Computed properties of Mg3ZnSb2Cl2 (P-6m2)

Mg3ZnSb2Cl2 was modelled from Mg3ZnAs2Cl2 (P-6m2; itself a randomly generated crystal) by replacing As by Sb.

Method
We optimised the atoms and lattice with plane-wave PBEsol in GPAW, keeping the symmetry. We then ran the hybrid HSE06 (VASP) on the result. For comparison we relaxed it with the machine-learned potential MACE-MPA-0 and LAK (VASP).

Computing times, on virtual CPUs of a shared server
Method | k-points | One run
PBEsol (GPAW) | 6×6×3 | 2.2 min on 2 CPUs
LAK (VASP) | 6×6×3 | not given
HSE06 (VASP) | 3×3×1 | not given
MACE-MPA-0 | n/a | under 1 s on 1 CPU
One run is the wall time to compute the 8-atom cell from scratch, at fixed geometry with those k-points, plus any analysis of its bands, orbitals and charges, which differs between methods.

A machine-learned potential finds that this structure, once disturbed, distorts and gains at least 22 meV per atom.

Structure
data_Mg3ZnSb2Cl2
_symmetry_space_group_name_H-M 'P-6m2'
_symmetry_Int_Tables_number 187
_cell_length_a 4.877
_cell_length_b 4.877
_cell_length_c 10.671
_cell_angle_alpha 90
_cell_angle_beta 90
_cell_angle_gamma 120
loop_
_atom_site_label
_atom_site_fract_x
_atom_site_fract_y
_atom_site_fract_z
Mg1 0.6667 0.3333 0
Mg2 0.3333 0.6667 0.2608
Cl1 0.3333 0.6667 0
Cl2 0.3333 0.6667 0.5
Zn1 0.6667 0.3333 0.5
Sb1 0.6667 0.3333 0.2587

Properties
Band gap (eV): PBEsol gives 0.00, HSE06 gives 0.71, LAK gives 0.30
Formation energy (eV/atom): PBEsol gives −0.625, MACE-MPA-0 gives −0.690, LAK gives −0.758
Volume per atom (Å³): PBEsol gives 27.48, MACE-MPA-0 gives 28.45, LAK gives 28.99
Highest TO phonon at Γ (cm⁻¹): MACE-MPA-0 gives 268

It has no band gap in PBEsol.

Stability
At 0 K, PBEsol in the program VASP finds it unstable, with imaginary vibration at the zone centre (down to 70i cm⁻¹).